Relaxed structures from a DFT study of randomly placed O atoms on N sites in TaN (Fm-3m); 5.8 per 100 lattice sites, or 12% of the N sites

They can include metastable forms, forms that only their symmetry keeps from distorting, and reference structures, such as a clean host or a free molecule. Many lattices were held, and may come from another functional. Learned potentials proposed many of the starting structures, and made any amorphous part.

A periodic cell (92 N, 12 O and 104 Ta atoms), relaxed in PBEsol with the lattice free:
208
Lattice="10.6119 7.1426 -0.02 -6.3708 9.5514 -6.3241 -4.3127 7.2206 10.6864" pbc="T T T"
N -4.199 6.978 -4.227
Ta -4.372 9.338 -4.22
Ta 0 9.525 -4.188
N -2.204 9.705 -4.22
N -4.332 11.462 -4.232
Ta 2.143 11.826 -4.244
Ta -2.231 11.903 -4.162
N 4.31 12.249 -4.198
Ta 4.211 14.446 -4.212
N 4.081 16.918 -4.213
Ta 1.909 17.052 -4.16
N -0.037 11.691 -4.092
Ta -0.098 13.981 -4.14
N 2.054 14.005 -4.136
Ta -2.02 4.81 -2.172
Ta 0.052 7.337 -2.218
Ta -4.266 7.479 -2.153
Ta 6.453 9.942 -2.172
O 1.994 16.051 -2.187
N 0.048 5.216 -2.124
N 2.246 7.035 -2.122
N -2.125 7.061 -2.086
Ta -2.2 9.38 -2.108
N -4.442 9.73 -2.072
N 4.286 9.842 -2.073
N 2.049 11.649 -2.051
Ta -4.284 11.959 -2.123
Ta 4.122 12.074 -2.058
O 6.384 12.334 -2.102
Ta -2.178 14.04 -2.06
N 4.177 14.421 -2.057
N -4.214 14.635 -2.086
N -2.091 16.202 -2.08
Ta -0.066 16.727 -2.083
Ta 3.959 16.945 -2.09
Ta 2.148 9.426 -2.049
N -0.022 9.735 -2.05
N -2.176 11.598 -1.994
N -6.459 11.93 -2.046
Ta -0.068 11.977 -1.986
Ta 2.051 13.942 -1.985
N -0.06 14.322 -2.002
Ta 1.991 19.075 -2.04
N 4.337 7.157 -0.065
Ta 8.518 9.95 -0.144
O -0.092 1.813 -0.007
Ta 2.04 2.379 -0.003
N 6.27 4.601 -0.008
Ta 0.07 4.776 -0.022
N -2.088 5.051 -0.029
N 2.177 5.252 0.046
Ta 6.424 6.82 0.023
N 0.013 7.053 -0.025
N -4.395 7.197 -0.021
Ta 2.196 7.379 -0.006
O 8.34 7.823 0.008
Ta -4.279 9.385 0.036
N -2.121 9.613 0.012
N 6.383 9.975 -0.001
Ta -4.248 14.005 -0.025
N -4.217 16.16 0.031
N -0.068 16.221 0.027
N 4.148 16.612 0.036
Ta -2.133 16.728 0.021
Ta 1.98 16.916 0.041
Ta -0.074 19.095 0.016
Ta 4.107 4.382 0.085
Ta -2.174 7.252 0.066
Ta 0.033 9.319 0.059
Ta 4.265 9.41 0.06
N 2.154 9.747 0.082
N -0.07 11.536 0.137
N -4.272 11.595 0.074
N 4.227 11.808 0.068
Ta 2.05 11.942 0.135
Ta 0.003 14.087 0.121
Ta 4.056 14.094 0.055
N -6.383 14.384 0.085
N -2.133 14.36 0.086
N 2.057 14.783 0.069
N 2.08 19.454 0.074
Ta -6.399 11.775 0.23
Ta -2.173 11.972 0.15
Ta 6.368 12.171 0.175
Ta -4.179 16.987 2.047
Ta 0.038 2.632 2.078
Ta 2.125 4.668 2.128
N -0.021 4.934 2.144
O 4.235 5.275 2.075
N 2.194 6.894 2.133
Ta -2.127 9.165 2.063
Ta 6.332 9.646 2.148
N 8.507 9.667 2.056
N -2.149 16.238 2.113
Ta -0.115 17.043 2.072
Ta -2.131 19.103 2.101
Ta -2.221 4.785 2.163
N 6.367 6.551 2.172
N -2.046 6.914 2.191
Ta -4.244 7.112 2.175
Ta 0.061 7.252 2.154
Ta 4.332 7.404 2.153
Ta 2.129 9.334 2.203
N -4.275 9.364 2.224
N -0.01 9.525 2.192
N 4.211 9.881 2.166
N -2.115 11.285 2.169
N 2.03 11.461 2.226
Ta -0.044 11.931 2.239
N 6.197 11.938 2.221
Ta 4.043 12.169 2.188
N -6.271 12.556 2.239
N -8.56 14.123 2.214
Ta -2.162 14.1 2.239
Ta 2.015 14.295 2.205
N 4.17 14.503 2.174
Ta -6.497 14.673 2.192
O -4.35 14.888 2.202
N 2.014 16.626 2.174
Ta 4.162 16.77 2.216
N -6.392 17.005 2.236
Ta 2.208 19.024 2.2
N 0.002 19.332 2.191
Ta -0.062 21.618 2.197
Ta -4.286 11.621 2.257
O -0.074 14.894 2.263
N -3.445 13.016 3.555
Ta -2.13 17.128 4.121
Ta 0.12 4.576 4.279
N -2.088 4.705 4.296
N 0.024 6.836 4.275
Ta -2.215 6.932 4.333
Ta 2.207 7.215 4.277
N -4.352 7.381 4.325
Ta 0.115 9.179 4.3
O -2.167 9.309 4.347
Ta 4.259 9.496 4.309
N 2.142 9.847 4.286
N 6.312 10.066 4.251
N -0.059 11.29 4.277
Ta -2.17 11.615 4.258
N 4.151 11.796 4.286
Ta -6.407 12.006 4.316
Ta 1.977 12.039 4.307
Ta 6.331 12.193 4.291
Ta 4.093 14.17 4.345
N -6.359 14.289 4.312
Ta -8.504 14.514 4.336
N 2.004 14.802 4.294
O -2.121 15.035 4.293
N 4.156 16.321 4.325
Ta -6.472 16.623 4.344
N -0.024 16.702 4.258
N -8.673 16.846 4.347
N -4.304 16.906 4.271
Ta 2.118 16.985 4.327
N -6.46 18.944 4.342
N -2.145 19.347 4.26
N 2.09 19.464 4.307
N -0.038 21.322 4.329
Ta -4.432 9.671 4.358
Ta -0.051 14.363 4.392
Ta -4.286 14.699 4.449
Ta -0.035 19.047 4.388
Ta -2.205 21.512 4.406
Ta -0.239 23.604 4.395
Ta -4.265 19.135 4.508
O -1.382 13.081 5.457
Ta 2.147 9.414 6.349
Ta -2.18 4.986 6.424
Ta 0.093 7.271 6.405
N -2.129 7.362 6.406
N -0.04 9.548 6.434
N 4.202 10.037 6.375
N 2.009 11.566 6.446
Ta -0.117 11.76 6.402
N 6.275 11.805 6.407
Ta 4.108 12.16 6.388
N -6.388 12.454 6.405
N -4.185 13.795 6.371
Ta 2.008 14.262 6.419
N -2.118 16.836 6.402
Ta 4.152 16.811 6.44
Ta 0.058 17.102 6.446
Ta 2.158 19.139 6.393
Ta -4.301 7.022 6.464
N -4.334 9.255 6.476
Ta -4.376 11.663 6.527
N 4.162 14.537 6.487
Ta -6.278 14.582 6.461
Ta -2.234 14.712 6.491
N -0.043 14.942 6.49
N 2.081 16.401 6.459
Ta -2.221 9.685 6.552
Ta -2.207 6.979 8.535
Ta -0.322 9.699 8.541
N 4.19 11.759 8.548
Ta 2.078 12.061 8.514
Ta 0.082 14.024 8.458
N -4.383 7.245 8.607
N -2.313 9.079 8.595
Ta -4.348 9.641 8.56
O 1.943 9.672 8.6
N -0.046 11.881 8.646
Ta -2.214 11.963 8.64
Ta 4.087 14.193 8.613
N 4.176 16.32 8.553
O 1.98 15.075 8.74

A periodic cell (92 N, 12 O and 104 Ta atoms), relaxed in PBEsol with the lattice free:
208
Lattice="-0.0016 -8.3004 8.2952 -5.0163 8.3422 8.3367 -15.1871 -2.1239 -2.1233" pbc="T T T"
N -15.721 -2.135 -0.079
Ta -12.761 -2.114 -0.051
Ta -4.787 -0.122 -0.112
Ta -15.154 -4.164 -0.039
N -10.336 -2.088 -0.019
Ta -7.839 -2.072 0.026
Ta -15.072 -0.068 -0.036
Ta -9.991 -0.013 0.031
N -15.731 -4.215 2.016
Ta -12.773 -4.193 2.037
Ta -15.078 -2.135 2.013
N -12.26 -2.105 2.016
Ta -4.864 -2.11 1.965
Ta -12.782 -0.041 2.035
N -5.151 -0.01 2.025
Ta -15.161 -6.265 2.055
N -10.552 -4.165 2.063
Ta -7.656 -4.15 2.09
Ta -10.012 -2.089 2.088
N -7.063 -2.08 2.071
N -2.438 -2.077 2.064
N -15.537 -0.031 2.051
N -10.617 -0.001 2.061
Ta -7.599 -0.016 2.086
Ta -2.749 0.073 2.14
Ta -9.897 2.049 2.074
Ta -15.079 2.057 2.061
N -7.097 2.056 2.061
Ta -4.895 2.114 2.119
N -15.727 -6.296 4.084
Ta -12.751 -6.273 4.101
N -10.37 -6.243 4.126
Ta -15.102 -4.209 4.094
N -12.243 -4.205 4.119
Ta -4.865 -4.244 4.103
Ta -9.986 -4.145 4.13
N -7.041 -4.134 4.135
N -2.439 -4.15 4.139
N -15.527 -2.11 4.126
Ta -12.799 -2.113 4.116
N -10.614 -2.089 4.145
Ta -7.611 -2.082 4.115
N -5.154 -2.105 4.118
N -17.284 0.008 4.145
Ta -15.041 -0.019 4.144
N -12.236 -0.03 4.119
Ta -9.993 -0.028 4.113
N -7.07 -0.025 4.118
N -15.611 2.05 4.146
Ta -12.753 2.044 4.143
N -10.529 2.056 4.113
Ta -7.635 2.072 4.146
Ta -15.036 4.116 4.127
N -12.253 4.113 4.126
Ta -7.739 -6.208 4.164
Ta -2.74 -2.021 4.178
Ta -4.875 0.034 4.189
N -2.072 0.033 4.187
Ta -17.811 2.091 4.159
N -5.462 2.1 4.191
Ta -2.587 2.122 4.182
N -7.088 4.163 4.163
Ta -4.878 4.176 4.175
Ta -4.855 -6.32 6.12
Ta -12.749 -8.336 6.177
N -10.2 -8.324 6.196
Ta -15.086 -6.257 6.151
N -12.196 -6.289 6.186
Ta -9.983 -6.201 6.197
N -7.067 -6.223 6.237
N -2.484 -6.227 6.247
N -15.58 -4.176 6.186
Ta -12.77 -4.194 6.172
N -10.597 -4.159 6.22
Ta -7.593 -4.177 6.2
N -5.149 -4.18 6.21
N -17.261 -2.081 6.234
Ta -15.048 -2.089 6.198
N -12.264 -2.107 6.202
Ta -9.982 -2.111 6.194
O -6.915 -2.127 6.173
Ta -17.812 0.003 6.236
N -15.638 -0.019 6.21
Ta -12.737 -0.029 6.195
N -10.46 -0.021 6.207
Ta -7.707 -0.003 6.212
N -5.528 0.025 6.231
Ta -15.049 2.047 6.199
N -12.231 2.043 6.195
N -17.27 2.092 6.25
Ta -9.991 2.074 6.196
O -6.978 2.114 6.236
Ta -4.805 2.092 6.247
N -15.519 4.132 6.225
Ta -12.791 4.126 6.197
Ta -17.774 4.178 6.232
N -10.625 4.151 6.197
Ta -7.648 4.189 6.222
Ta -20.116 6.204 6.219
Ta -14.943 6.204 6.215
Ta -10.072 6.183 6.201
N -7.096 6.224 6.219
Ta -7.884 -8.245 6.272
Ta -2.745 -4.117 6.277
Ta -4.767 -2.025 6.254
N -2.169 -2.045 6.253
Ta -2.57 0.05 6.267
N -5.369 4.175 6.264
N -12.233 -8.332 8.229
Ta -12.871 -6.268 8.249
Ta -9.945 4.147 8.245
N -2.521 -8.269 8.305
O -6.941 -8.241 8.306
N -5.086 -6.274 8.258
O -0.621 -6.262 8.257
N -15.492 -6.248 8.261
O -10.692 -6.233 8.287
Ta -7.602 -6.194 8.293
Ta -15.093 -4.178 8.273
O -12.083 -4.192 8.277
Ta -9.9 -4.16 8.274
N -7.085 -4.167 8.274
N -17.308 -4.134 8.303
Ta -4.891 -4.11 8.331
N -2.068 -4.121 8.336
Ta -17.949 -2.056 8.299
O -15.767 -2.085 8.279
Ta -12.746 -2.094 8.275
N -10.484 -2.114 8.274
Ta -7.648 -2.065 8.295
N -5.473 -2.045 8.3
N -17.239 0.013 8.312
Ta -15.032 -0.017 8.273
N -12.243 -0.033 8.27
Ta -9.987 -0.026 8.297
N -7.106 0.012 8.303
Ta -4.912 0.032 8.291
Ta -12.734 2.036 8.282
Ta -17.856 2.092 8.318
O -15.68 2.069 8.289
N -10.515 2.06 8.275
Ta -7.665 2.075 8.305
N -5.438 2.117 8.318
O -12.09 4.106 8.321
N -17.209 4.161 8.302
Ta -15.02 4.158 8.322
N -7.11 4.153 8.306
Ta -4.932 4.207 8.331
N -10.651 6.213 8.26
Ta -7.693 6.221 8.278
Ta -2.827 -6.146 8.379
Ta -2.607 -2.034 8.352
N -5.504 6.309 8.362
O -12.079 -6.246 10.325
N -15.625 -4.16 10.348
N -10.538 -4.196 10.336
Ta -15.056 -2.091 10.344
N -12.22 -2.116 10.341
N -15.54 0.004 10.347
N -10.363 4.134 10.341
Ta -7.854 4.129 10.349
N -17.296 -6.22 10.366
N -2.045 -6.178 10.395
Ta -12.74 -4.167 10.363
Ta -17.831 -4.135 10.378
Ta -7.632 -4.137 10.382
N -5.458 -4.123 10.398
Ta -2.619 -4.105 10.413
N -17.259 -2.059 10.373
Ta -9.997 -2.102 10.368
Ta -4.902 -2.058 10.386
N -7.118 -2.048 10.372
Ta -17.775 0.016 10.389
Ta -12.78 -0.031 10.361
N -10.614 -0.04 10.38
Ta -7.689 0.009 10.367
N -5.297 0.046 10.398
Ta -10.027 2.025 10.361
N -17.168 2.084 10.374
Ta -14.976 2.093 10.377
N -12.273 2.089 10.379
N -7.134 2.08 10.361
Ta -4.956 2.126 10.417
O -5.688 4.236 10.443
Ta -10.008 -4.157 12.428
N -15.4 -2.077 12.424
Ta -12.834 -2.121 12.417
N -10.661 -2.088 12.443
Ta -20.135 -0.003 12.416
Ta -14.933 0.008 12.403
Ta -10.064 -0.039 12.409
N -7.089 0.005 12.424
N -10.591 2.032 12.43
Ta -7.729 2.058 12.433
N -17.238 -4.124 12.452
Ta -17.762 -2.051 12.459
Ta -7.67 -2.062 12.453
N -5.387 -2.038 12.473
N -17.131 0.012 12.471
N -12.505 0.007 12.495
Ta -4.927 0.058 12.51
N -5.531 2.149 12.517
N -17.13 -2.04 14.527
O -10.726 -0.04 14.491
Ta -7.713 -0.017 14.49
N -12.507 -2.035 14.553
Ta -4.91 -2.017 14.567
N -5.525 0.08 14.608
